Relaxed structures from a DFT study of Ru on Hf's site in a stack of amorphous HfO2 between Ru(0001) electrodes

They can include metastable forms and reference structures, such as a clean host or a free molecule. Learned potentials proposed many of the starting structures, and made any amorphous part.

A periodic cell (Hf42O86Ru76), relaxed in r2SCAN:
204
Lattice="9.7515 0 0 0.3751 9.7442 0 0.8912 0.2495 27.3937" pbc="T T T"
Ru 9.494 0.256 0.036
Ru 7.594 2.204 0.041
Ru 3.022 3.411 0.001
Ru 5.776 4.094 0.008
Ru 9.103 7.324 0.016
Ru 1.956 8.059 0.004
Ru 2.336 0.892 0.058
Ru 0.437 2.754 0.121
Ru 8.334 4.731 0.054
Ru 3.859 0.415 2.05
Ru 6.473 1.067 2.031
Ru 4.604 3.027 2.038
Ru 2.73 4.997 1.99
Ru 5.341 5.643 2.002
Ru 7.967 6.266 2.035
Ru 0.852 6.906 2.027
Ru 3.492 7.568 2.004
Ru 6.113 8.222 1.991
Ru 9.104 1.712 2.127
Ru 1.977 2.366 2.148
Ru 7.23 3.655 2.114
Ru 9.866 4.33 2.113
Ru 8.72 8.859 2.056
Ru 1.611 9.521 2.063
Ru 9.481 0.189 4.218
Ru 2.376 0.836 4.215
Ru 4.989 1.492 4.188
Ru 7.601 2.133 4.214
Ru 0.483 2.804 4.23
Ru 3.109 3.493 4.187
Ru 5.721 4.136 4.172
Ru 8.369 4.763 4.206
Ru 1.262 5.419 4.198
Ru 3.863 6.054 4.181
Ru 6.473 6.706 4.179
Ru 9.116 7.353 4.199
Ru 1.988 7.998 4.188
Ru 4.616 8.65 4.193
Ru 7.228 9.294 4.186
Ru 6.474 1.073 6.35
Ru 2.002 2.342 6.316
Ru 4.613 3.015 6.319
Ru 7.212 3.652 6.309
Ru 9.868 4.325 6.333
Ru 7.985 6.244 6.329
Ru 3.484 7.554 6.33
Ru 6.088 8.195 6.338
Ru 3.854 0.388 6.367
Ru 9.106 1.699 6.355
Ru 2.745 4.976 6.35
Ru 5.361 5.615 6.362
Ru 0.863 6.917 6.36
Ru 8.739 8.856 6.351
Ru 1.614 9.521 6.365
Ru 3.151 3.447 8.322
Ru 5.021 1.582 8.436
Ru 7.552 2.184 8.377
Ru 0.577 2.782 8.351
Ru 5.717 4.06 8.374
Ru 8.379 4.641 8.367
Ru 1.245 5.401 8.449
Ru 6.555 6.713 8.408
Ru 9.103 7.314 8.386
Ru 1.98 8.014 8.37
Ru 7.189 9.348 8.363
Ru 9.461 0.146 8.49
Ru 2.345 0.865 8.515
Ru 3.86 6.02 8.522
Ru 4.61 8.572 8.488
O 1.625 2.116 10.136
O 6.422 0.147 10.286
O 8.75 3.522 10.264
O 7.594 7.081 10.287
O 1.242 5.281 10.577
Ru 4.746 9.595 10.554
O 9.113 0.266 10.781
O 3.718 5.836 10.805
Hf 8.884 5.531 10.988
Hf 2.11 7.251 10.954
Hf 5.667 6.347 11.144
Hf 2.855 3.659 11.185
Hf 9.683 2.109 11.31
Hf 8.039 8.77 11.536
O 4.063 2.056 11.588
O 6.978 4.918 11.599
O 9.859 7.403 11.578
O 3.037 9.003 11.628
O 5.775 8.258 11.85
O 1.236 3.297 12.303
O 3.554 4.101 13.041
O 9.161 5 12.95
O 5.365 6.04 13.148
O 2.15 7.048 13.07
O 7.905 7.187 13.067
O 9.178 1.88 13.329
O 7.581 9.619 13.366
Hf 4.453 2.258 13.592
O 6.228 3.128 13.739
Hf 7.188 4.832 13.728
Hf 9.963 6.747 13.738
Hf 2.856 9.251 13.733
O 2.276 1.558 13.841
O 4.496 0.174 13.925
Hf 6.098 8.017 13.962
Hf 3.53 5.805 14.222
Hf 0.919 2.989 14.365
O 10.432 8.858 14.353
O 4.136 7.743 14.527
O 1.471 5.116 14.606
Hf 8.384 0.694 14.786
O 6.809 6.266 15.164
O 8.619 3.981 15.273
O 4.316 4.731 15.59
O 4.355 1.976 15.703
O 9.527 6.733 15.731
O 2.72 9.538 15.826
O 9.93 1.585 15.941
O 6.353 8.706 15.92
O 7.295 1.63 16.176
O 1.924 3.269 16.256
Hf 4.694 9.804 16.34
O 2.448 6.963 16.398
O 8.795 9.025 16.441
Hf 1.087 8.505 16.484
Hf 1.219 5.274 16.723
Hf 7.598 7.141 16.776
Hf 3.986 3.436 17.017
Hf 7.931 3.455 17.059
O 5.435 6.575 17.713
Hf 1.005 2.03 17.798
O 5.914 3.641 17.781
Hf 7.452 0.362 17.924
O 5.525 0.836 17.942
O 9.893 3.955 17.926
O 2.929 4.967 17.935
O 7.821 5.409 17.857
O 10.288 6.698 18.105
O 3.994 8.965 18.073
O 3.007 1.921 18.246
Hf 3.536 6.979 18.245
O 1.073 9.703 18.159
O 8.496 2.021 18.476
O 7.477 8.207 18.536
Hf 6.069 5.238 19.055
Hf 4.307 0.809 19.57
Hf 9.565 5.637 19.728
O 2.451 7.627 19.875
O 4.317 6.097 20.032
O 8.661 9.814 20.054
Hf 1.039 9.054 20.174
O 8.362 4.014 20.33
O 7.379 6.242 20.275
O 10.404 1.634 20.415
O 1.486 4.857 20.355
O 5.52 8.784 20.412
O 6.156 1.47 20.599
O 9.528 7.517 20.599
O 5.608 4.124 20.709
Hf 7.473 8.224 20.683
O 3.177 9.757 20.738
Hf 8.34 2.061 20.771
O 3.59 2.503 20.852
Hf 3.193 4.6 21.246
Hf 3.994 7.796 21.338
Hf 2.014 1.464 22.038
Hf 7.059 5.066 21.992
Hf 5.312 2.451 22.176
O 5.852 6.835 22.206
O 1.268 9.306 22.214
O 7.304 3.056 22.448
O 2.907 6.286 22.384
O 8.917 5.647 22.53
O 8.868 1.301 22.721
O 1.994 3.46 22.695
O 7.69 8.594 22.767
O 3.979 1.156 22.955
O 4.671 4.232 22.956
O 4.075 8.349 23.358
Hf 9.447 9.125 23.531
O 1.726 1.282 24.148
O 6.935 5.314 24.106
O 10.355 7.421 24.14
Hf 6.155 7.457 24.121
Hf 7.979 2.221 24.328
Hf 2.635 6.918 24.273
O 5.976 2.348 24.41
O 9.345 3.667 24.542
Hf 9.115 5.789 24.462
Hf 3.553 0.245 24.706
Hf 1.644 3.257 24.674
Hf 5.286 4.266 24.906
O 4.571 6.284 25.045
O 1.634 5.327 25.067
O 8.476 0.426 25.16
O 7.895 7.327 25.222
O 3.548 3.38 25.338
O 5.675 9.086 25.262
O 2.644 8.589 25.402
Ru 2.035 5.604 27.318
Ru 4.729 6.291 27.281
Ru 7.443 6.953 27.286
Ru 5.517 8.951 27.332
Ru 8.175 9.616 27.32
Ru 5.89 1.807 27.361

A periodic cell (Hf42O86Ru76), relaxed in r2SCAN:
204
Lattice="9.7515 0 0 0.3751 9.7442 0 0.8912 0.2495 27.3937" pbc="T T T"
Ru 9.493 0.337 0.022
Ru 2.325 0.976 0.033
Ru 7.6 2.302 0.027
Ru 5.781 4.181 -0.002
Ru 9.101 7.41 0.004
Ru 0.434 2.841 0.113
Ru 8.335 4.815 0.055
Ru 3.86 0.505 2.03
Ru 6.468 1.153 2.012
Ru 4.6 3.114 2.018
Ru 2.728 5.088 1.976
Ru 5.337 5.74 1.99
Ru 7.966 6.36 2.031
Ru 0.849 6.998 2.014
Ru 3.491 7.657 1.989
Ru 6.111 8.316 1.982
Ru 8.716 8.951 2.044
Ru 1.609 9.61 2.044
Ru 9.105 1.797 2.11
Ru 1.973 2.455 2.139
Ru 7.228 3.75 2.104
Ru 9.863 4.421 2.11
Ru 5.721 4.238 4.141
Ru 9.474 0.28 4.211
Ru 2.366 0.935 4.2
Ru 4.985 1.592 4.172
Ru 7.604 2.223 4.189
Ru 0.477 2.893 4.216
Ru 3.094 3.591 4.164
Ru 8.36 4.856 4.191
Ru 1.255 5.52 4.185
Ru 3.855 6.156 4.168
Ru 6.469 6.811 4.173
Ru 9.116 7.451 4.19
Ru 1.986 8.093 4.18
Ru 4.618 8.748 4.179
Ru 7.219 9.384 4.175
Ru 4.603 3.151 6.228
Ru 3.852 0.499 6.345
Ru 6.479 1.168 6.327
Ru 1.993 2.452 6.313
Ru 7.198 3.74 6.268
Ru 9.86 4.419 6.313
Ru 2.734 5.081 6.333
Ru 5.356 5.723 6.345
Ru 7.98 6.348 6.314
Ru 3.475 7.659 6.327
Ru 8.727 8.951 6.35
Ru 1.6 9.608 6.349
Ru 9.102 1.801 6.352
Ru 0.857 7.021 6.358
Ru 6.068 8.315 6.368
Ru 3.166 3.562 8.298
Ru 5.711 4.184 8.344
Ru 8.341 4.781 8.302
Ru 2.335 0.96 8.448
Ru 5.003 1.712 8.382
Ru 7.575 2.296 8.372
Ru 0.542 2.878 8.367
Ru 1.238 5.48 8.443
Ru 6.538 6.809 8.411
Ru 9.062 7.399 8.393
Ru 1.997 8.111 8.366
Ru 7.213 9.436 8.385
Ru 9.47 0.217 8.478
Ru 3.853 6.152 8.505
Ru 4.56 8.737 8.489
O 1.635 2.102 10.11
O 6.676 0.194 10.342
O 8.754 3.376 10.258
O 7.692 7.015 10.269
Ru 4.837 0.723 10.412
O 1.245 5.21 10.557
O 9.196 0.123 10.749
O 3.713 5.938 10.737
Hf 8.905 5.398 10.966
Hf 2.074 7.284 11.031
Hf 5.679 6.318 11.123
Hf 2.768 3.729 11.156
Hf 9.72 1.964 11.306
O 4.022 2.007 11.622
O 6.987 4.889 11.599
Hf 8.123 8.636 11.608
O 9.832 7.278 11.658
O 5.962 8.157 11.815
O 2.601 8.994 11.83
O 1.231 3.205 12.314
O 3.608 4.14 12.892
O 9.159 4.886 12.946
O 2.166 6.656 13.005
O 5.363 6.03 13.156
O 9.229 1.712 13.33
O 7.952 7.105 13.276
O 7.618 9.553 13.369
O 6.274 3.044 13.716
Hf 7.191 4.776 13.729
O 4.519 0.186 13.799
Hf 4.423 2.359 13.786
Hf 9.995 6.611 13.782
Hf 2.895 9.361 13.772
Hf 6.067 8.014 13.882
O 2.332 1.624 13.961
Hf 3.553 5.768 14.26
Hf 0.839 2.935 14.391
O 10.481 8.676 14.389
O 4.124 7.752 14.501
O 1.462 4.954 14.639
Hf 8.394 0.578 14.823
O 8.645 3.86 15.267
O 4.223 4.206 15.308
O 6.708 6.024 15.257
O 4.425 1.71 15.797
O 9.532 6.57 15.814
O 6.384 8.604 15.879
O 2.701 9.46 15.895
O 9.902 1.515 15.974
O 7.302 1.528 16.206
O 2.549 6.765 16.23
O 1.916 3.128 16.317
O 8.83 8.908 16.438
Hf 4.685 9.561 16.433
Hf 1.121 8.334 16.503
Hf 1.29 5.125 16.709
Hf 7.574 7.04 16.716
Hf 4.004 3.238 17.02
Hf 7.935 3.37 17.056
O 5.927 3.58 17.745
O 5.334 6.5 17.699
Hf 0.995 1.924 17.835
Hf 7.491 0.253 17.939
O 3.033 4.825 17.892
O 7.853 5.353 17.886
O 5.542 0.654 17.994
O 9.901 3.911 17.96
O 0.907 6.665 18.11
O 3.925 8.818 18.148
O 1.037 9.605 18.17
O 3.017 1.805 18.279
Hf 3.388 6.849 18.33
O 8.487 1.963 18.496
O 7.51 8.084 18.514
Hf 6.034 5.202 19.016
Hf 4.329 0.754 19.62
Hf 9.58 5.539 19.676
O 2.451 7.573 20.008
O 4.301 6.036 20.052
O 8.639 9.745 20.067
Hf 1.032 8.994 20.194
O 1.517 4.822 20.324
O 7.376 6.146 20.254
O 10.408 1.565 20.398
O 8.464 3.949 20.403
O 5.546 8.734 20.416
O 9.528 7.43 20.51
O 6.152 1.437 20.625
O 5.646 4.073 20.688
Hf 7.477 8.121 20.681
Hf 8.331 1.999 20.792
O 3.205 9.719 20.785
O 3.595 2.476 20.865
Hf 3.195 4.563 21.27
Hf 4.022 7.76 21.368
Hf 2.007 1.431 22.044
Hf 7.072 5.022 21.989
Hf 5.312 2.429 22.191
O 5.89 6.814 22.19
O 1.242 9.271 22.222
O 2.929 6.245 22.419
O 7.298 3.017 22.469
O 8.911 5.659 22.54
O 8.881 1.282 22.739
O 1.989 3.435 22.689
O 7.705 8.571 22.749
O 4.703 4.224 22.947
O 3.975 1.149 22.973
O 4.094 8.331 23.365
Hf 9.435 9.105 23.555
O 6.941 5.311 24.111
Hf 6.17 7.453 24.113
O 1.723 1.269 24.15
O 10.363 7.414 24.151
Hf 7.978 2.213 24.347
Hf 2.638 6.906 24.291
O 5.974 2.345 24.451
O 9.348 3.657 24.525
Hf 9.121 5.783 24.47
Hf 3.562 0.237 24.718
Hf 1.64 3.244 24.671
Hf 5.298 4.274 24.913
O 4.585 6.293 25.044
O 1.618 5.32 25.067
O 8.46 0.416 25.177
O 7.91 7.35 25.203
O 5.695 9.095 25.245
O 3.541 3.421 25.334
O 2.64 8.595 25.392
Ru 5.896 1.89 27.339
Ru 2.034 5.681 27.314
Ru 4.726 6.365 27.269
Ru 7.446 7.036 27.279
Ru 5.525 9.028 27.316
Ru 8.176 9.698 27.306
Ru 3.911 3.742 27.388
Ru 2.85 8.383 27.388

A periodic cell (Hf42O86Ru76), relaxed in r2SCAN:
204
Lattice="9.7515 0 0 0.3751 9.7442 0 0.8912 0.2495 27.3937" pbc="T T T"
Ru 9.456 0.227 0.035
Ru 7.555 2.175 0.047
Ru 2.989 3.381 0.001
Ru 5.738 4.063 0.015
Ru 9.066 7.294 0.017
Ru 1.924 8.035 0.004
Ru 2.305 0.865 0.065
Ru 0.4 2.728 0.119
Ru 8.299 4.701 0.053
Ru 6.435 1.038 2.039
Ru 4.564 2.998 2.044
Ru 2.694 4.966 1.993
Ru 5.303 5.611 2.012
Ru 7.929 6.234 2.038
Ru 0.816 6.877 2.028
Ru 3.453 7.537 2.01
Ru 6.075 8.191 1.998
Ru 3.821 0.384 2.057
Ru 9.063 1.683 2.128
Ru 1.938 2.34 2.144
Ru 7.192 3.625 2.118
Ru 9.826 4.301 2.113
Ru 8.682 8.828 2.06
Ru 1.571 9.49 2.067
Ru 9.438 0.157 4.213
Ru 2.336 0.805 4.21
Ru 4.945 1.465 4.193
Ru 7.558 2.105 4.218
Ru 0.44 2.776 4.224
Ru 3.07 3.461 4.196
Ru 5.678 4.099 4.182
Ru 8.329 4.73 4.212
Ru 1.223 5.386 4.199
Ru 3.822 6.017 4.189
Ru 6.434 6.673 4.186
Ru 9.076 7.322 4.201
Ru 1.95 7.964 4.19
Ru 4.575 8.619 4.198
Ru 7.188 9.262 4.189
Ru 1.953 2.303 6.298
Ru 7.165 3.621 6.322
Ru 9.827 4.298 6.339
Ru 7.946 6.211 6.332
Ru 3.445 7.515 6.332
Ru 6.051 8.162 6.338
Ru 3.805 0.358 6.372
Ru 6.43 1.041 6.351
Ru 9.059 1.666 6.35
Ru 4.566 2.993 6.356
Ru 2.71 4.937 6.383
Ru 5.324 5.582 6.377
Ru 0.821 6.883 6.357
Ru 8.705 8.824 6.351
Ru 1.574 9.487 6.358
Ru 0.51 2.759 8.321
Ru 4.993 1.54 8.44
Ru 7.505 2.141 8.375
Ru 3.069 3.371 8.375
Ru 5.685 4.029 8.392
Ru 8.346 4.602 8.386
Ru 6.519 6.683 8.417
Ru 9.056 7.289 8.394
Ru 1.946 7.987 8.365
Ru 7.164 9.314 8.359
Ru 9.436 0.127 8.491
Ru 2.314 0.803 8.496
Ru 1.213 5.394 8.452
Ru 3.839 5.995 8.522
Ru 4.576 8.542 8.489
O 1.76 2.304 10.012
O 6.457 0.152 10.279
O 8.801 3.537 10.31
O 7.643 7.101 10.277
Ru 4.778 9.591 10.544
O 1.276 5.317 10.581
O 9.167 0.298 10.779
O 3.749 5.868 10.834
Hf 8.925 5.55 10.994
Hf 2.147 7.298 10.957
Hf 2.935 3.779 11.232
Hf 5.705 6.382 11.159
Hf 9.798 2.135 11.281
Hf 8.09 8.799 11.531
O 4.115 2.165 11.592
O 7.014 4.953 11.614
O 9.905 7.437 11.589
O 3.063 9.054 11.626
O 5.821 8.288 11.856
O 1.309 3.329 12.297
O 9.211 5.03 12.957
O 3.59 4.155 13.106
O 2.205 7.094 13.084
O 7.947 7.216 13.064
O 5.394 6.086 13.165
O 9.238 1.913 13.295
O 7.631 9.651 13.358
Hf 4.498 2.297 13.594
Hf 7.231 4.868 13.736
Hf 10.011 6.782 13.737
Hf 2.898 9.29 13.738
O 2.317 1.588 13.833
O 6.271 3.166 13.757
O 4.542 0.214 13.909
Hf 6.151 8.058 13.964
Hf 3.574 5.868 14.284
Hf 0.964 3.028 14.356
O 10.468 8.893 14.351
O 1.51 5.153 14.61
O 4.194 7.804 14.567
Hf 8.436 0.737 14.771
O 6.85 6.305 15.168
O 8.66 4.015 15.275
O 4.378 4.772 15.623
O 4.383 2 15.707
O 9.563 6.764 15.729
O 2.747 9.575 15.826
O 9.97 1.624 15.927
O 6.407 8.748 15.924
O 7.334 1.661 16.165
O 1.963 3.299 16.251
Hf 4.727 9.82 16.335
O 2.49 6.978 16.376
O 8.84 9.061 16.433
Hf 1.124 8.53 16.484
Hf 1.247 5.298 16.721
Hf 7.646 7.172 16.776
Hf 4.023 3.457 17.023
Hf 7.963 3.482 17.058
O 5.463 6.601 17.723
Hf 1.039 2.056 17.79
O 5.953 3.664 17.787
Hf 7.477 0.391 17.909
O 5.548 0.862 17.938
O 9.925 3.978 17.925
O 2.952 4.99 17.936
O 7.858 5.441 17.862
O 10.326 6.732 18.099
O 4.019 8.985 18.065
Hf 3.565 6.996 18.247
O 1.107 9.731 18.155
O 3.032 1.947 18.253
O 8.526 2.044 18.468
O 7.511 8.237 18.531
Hf 6.101 5.262 19.059
Hf 4.331 0.827 19.568
Hf 9.585 5.663 19.72
O 2.476 7.649 19.873
O 4.338 6.114 20.034
O 8.689 9.841 20.048
Hf 1.064 9.079 20.17
O 8.378 4.041 20.319
O 7.4 6.274 20.282
O 10.426 1.657 20.416
O 1.502 4.88 20.354
O 5.54 8.798 20.41
O 6.177 1.484 20.6
O 9.551 7.541 20.594
O 5.631 4.144 20.708
Hf 7.5 8.259 20.68
O 3.199 9.777 20.735
Hf 8.362 2.087 20.765
O 3.611 2.522 20.853
Hf 3.208 4.619 21.246
Hf 4.013 7.812 21.342
Hf 2.036 1.483 22.037
Hf 7.074 5.09 21.995
Hf 5.33 2.468 22.176
O 5.857 6.848 22.216
O 1.289 9.324 22.211
O 7.324 3.079 22.442
O 2.916 6.304 22.382
O 8.931 5.664 22.536
O 8.881 1.319 22.714
O 2.004 3.477 22.695
O 7.713 8.604 22.769
O 3.995 1.17 22.957
O 4.678 4.246 22.953
O 4.084 8.361 23.364
Hf 9.469 9.146 23.528
O 1.735 1.294 24.144
O 6.942 5.327 24.108
O 10.359 7.436 24.144
Hf 6.158 7.466 24.13
Hf 7.99 2.237 24.32
Hf 2.639 6.929 24.273
O 5.988 2.362 24.392
O 9.351 3.685 24.549
Hf 9.12 5.804 24.468
Hf 3.557 0.258 24.708
Hf 1.651 3.269 24.675
Hf 5.292 4.274 24.906
O 4.571 6.288 25.047
O 1.638 5.337 25.067
O 8.496 0.447 25.157
O 7.892 7.331 25.244
O 3.556 3.383 25.331
O 5.674 9.092 25.274
O 2.647 8.598 25.402
Ru 2.003 5.58 27.315
Ru 4.698 6.271 27.285
Ru 7.407 6.925 27.296
Ru 5.483 8.923 27.342
Ru 8.135 9.584 27.331
Ru 5.85 1.778 27.371

A periodic cell (Hf42O86Ru76), relaxed in r2SCAN:
204
Lattice="9.7515 0 0 0.3751 9.7442 0 0.8912 0.2495 27.3937" pbc="T T T"
Ru 9.431 0.264 0.038
Ru 5.713 4.103 0.018
Ru 9.041 7.339 0.016
Ru 1.905 8.079 0.008
Ru 2.282 0.906 0.067
Ru 7.527 2.222 0.052
Ru 0.372 2.77 0.122
Ru 8.271 4.733 0.057
Ru 6.408 1.081 2.046
Ru 4.533 3.037 2.043
Ru 2.669 5.009 1.993
Ru 5.271 5.652 2.016
Ru 7.902 6.278 2.039
Ru 0.788 6.922 2.025
Ru 3.426 7.582 2.017
Ru 6.044 8.232 2.005
Ru 3.794 0.424 2.058
Ru 9.033 1.724 2.137
Ru 1.908 2.382 2.143
Ru 7.159 3.668 2.13
Ru 9.795 4.34 2.115
Ru 8.656 8.871 2.054
Ru 1.54 9.537 2.082
Ru 9.406 0.203 4.22
Ru 2.298 0.859 4.216
Ru 4.915 1.504 4.199
Ru 7.527 2.142 4.225
Ru 0.411 2.818 4.233
Ru 3.032 3.497 4.195
Ru 5.634 4.138 4.187
Ru 8.296 4.769 4.21
Ru 1.192 5.435 4.179
Ru 3.784 6.069 4.198
Ru 6.398 6.723 4.187
Ru 9.052 7.373 4.191
Ru 1.922 8.008 4.191
Ru 4.541 8.658 4.209
Ru 7.151 9.297 4.183
Ru 1.897 2.35 6.312
Ru 4.521 3.026 6.339
Ru 7.104 3.663 6.308
Ru 9.8 4.334 6.335
Ru 7.909 6.28 6.285
Ru 0.785 6.928 6.328
Ru 3.758 0.422 6.385
Ru 6.398 1.07 6.358
Ru 9.034 1.734 6.378
Ru 2.663 4.972 6.379
Ru 5.284 5.627 6.37
Ru 3.397 7.577 6.362
Ru 6.008 8.224 6.371
Ru 8.657 8.875 6.354
Ru 1.532 9.555 6.377
Ru 8.259 4.662 8.316
Ru 7.47 2.202 8.383
Ru 3.042 3.434 8.377
Ru 5.615 4.072 8.385
Ru 1.195 5.466 8.436
Ru 6.483 6.683 8.399
Ru 9.007 7.37 8.38
Ru 1.834 8.03 8.37
Ru 7.117 9.297 8.368
Ru 9.365 0.19 8.483
Ru 4.97 1.538 8.485
Ru 10.076 2.869 8.464
Ru 3.792 6.018 8.474
Ru 4.49 8.579 8.522
Ru 2.264 0.848 8.556
O 1.765 2.423 9.891
O 8.838 3.634 10.041
O 7.947 7.184 10.212
Ru 4.053 0.613 10.497
O 1.313 5.481 10.595
O 4.142 8.38 10.56
O 8.885 0.465 10.706
O 3.761 5.935 10.723
Hf 8.965 5.47 10.958
Hf 5.677 6.657 11.047
Hf 2.247 7.45 10.991
Hf 2.834 4.022 11.174
Hf 0.686 1.468 11.508
O 3.991 2.332 11.548
O 7.005 5.241 11.66
O 6.378 8.437 11.678
Hf 8.36 8.708 11.731
O 9.982 7.44 11.774
O 2.081 9.548 11.919
O 1.249 3.319 12.229
O 3.634 4.409 12.939
O 9.236 5.074 12.952
O 5.315 6.538 13.114
O 2.424 7.187 13.129
O 4.452 0.302 13.303
O 9.465 1.647 13.329
O 7.691 9.819 13.36
O 8.076 7.355 13.502
Hf 4.441 2.521 13.644
O 6.288 3.213 13.631
Hf 7.291 4.894 13.738
Hf 10.108 6.779 13.823
Hf 6.101 8.42 13.77
O 2.358 1.739 13.904
Hf 2.867 9.447 13.879
Hf 0.876 3.095 14.319
Hf 3.706 6.017 14.36
O 10.504 8.807 14.482
O 1.574 5.142 14.56
O 4.302 8.121 14.795
Hf 8.503 0.641 14.868
O 8.728 3.902 15.164
O 4.288 4.317 15.272
O 6.735 5.891 15.35
O 4.464 1.667 15.646
O 6.507 8.73 15.819
O 9.603 6.641 15.863
O 2.672 9.642 15.935
O 9.913 1.701 16.004
O 7.347 1.606 16.211
O 1.996 3.222 16.228
O 2.655 6.853 16.174
O 8.923 9.009 16.49
Hf 4.695 9.536 16.485
Hf 1.171 8.399 16.604
Hf 1.418 5.198 16.66
Hf 7.585 7.104 16.671
Hf 4.102 3.232 16.907
Hf 8.014 3.437 16.996
O 5.998 3.638 17.672
O 5.388 6.599 17.703
Hf 1.061 2.016 17.803
O 3.149 4.853 17.826
O 9.984 4.009 17.903
O 7.927 5.419 17.892
Hf 7.522 0.336 17.953
O 5.554 0.688 17.986
O 1.103 6.752 18.091
O 3.086 1.87 18.228
O 3.882 8.841 18.158
O 1.092 9.71 18.21
Hf 3.413 6.858 18.39
O 8.53 2.062 18.494
O 7.558 8.144 18.483
Hf 6.076 5.239 18.984
Hf 4.359 0.821 19.638
Hf 9.594 5.58 19.63
O 4.339 6.043 20.068
O 2.495 7.618 20.062
O 8.672 9.809 20.061
O 7.403 6.197 20.238
Hf 1.079 9.053 20.218
O 1.555 4.883 20.271
O 10.443 1.621 20.44
O 8.57 4.012 20.424
O 9.562 7.479 20.445
O 5.57 8.766 20.387
O 6.167 1.46 20.624
O 5.771 4.085 20.639
Hf 7.509 8.173 20.664
Hf 8.387 2.061 20.797
O 3.245 9.778 20.799
O 3.629 2.536 20.867
Hf 3.17 4.602 21.299
Hf 4.07 7.799 21.395
Hf 7.097 5.071 21.978
Hf 2.045 1.478 22.073
Hf 5.354 2.477 22.192
O 5.915 6.863 22.189
O 1.273 9.308 22.237
O 2.944 6.287 22.439
O 7.347 3.065 22.457
O 8.927 5.732 22.547
O 8.905 1.318 22.746
O 2.001 3.481 22.705
O 7.742 8.6 22.742
O 4.762 4.282 22.91
O 4.007 1.197 22.985
O 4.126 8.367 23.381
Hf 9.458 9.146 23.566
O 6.956 5.35 24.105
Hf 6.183 7.474 24.129
O 1.751 1.306 24.163
O 10.377 7.457 24.181
Hf 8 2.25 24.348
Hf 2.651 6.938 24.315
O 5.996 2.379 24.405
O 9.36 3.703 24.529
Hf 9.132 5.82 24.473
Hf 3.589 0.278 24.738
Hf 1.649 3.274 24.72
Hf 5.325 4.3 24.915
O 1.621 5.351 25.075
O 4.595 6.307 25.054
O 8.476 0.454 25.185
O 7.911 7.365 25.239
O 3.564 3.467 25.306
O 5.701 9.102 25.281
O 2.668 8.627 25.403
Ru 1.979 5.617 27.316
Ru 4.675 6.313 27.29
Ru 7.386 6.969 27.304
Ru 5.469 8.956 27.35
Ru 8.112 9.624 27.334
Ru 5.821 1.813 27.374
Ru 3.852 3.67 27.389
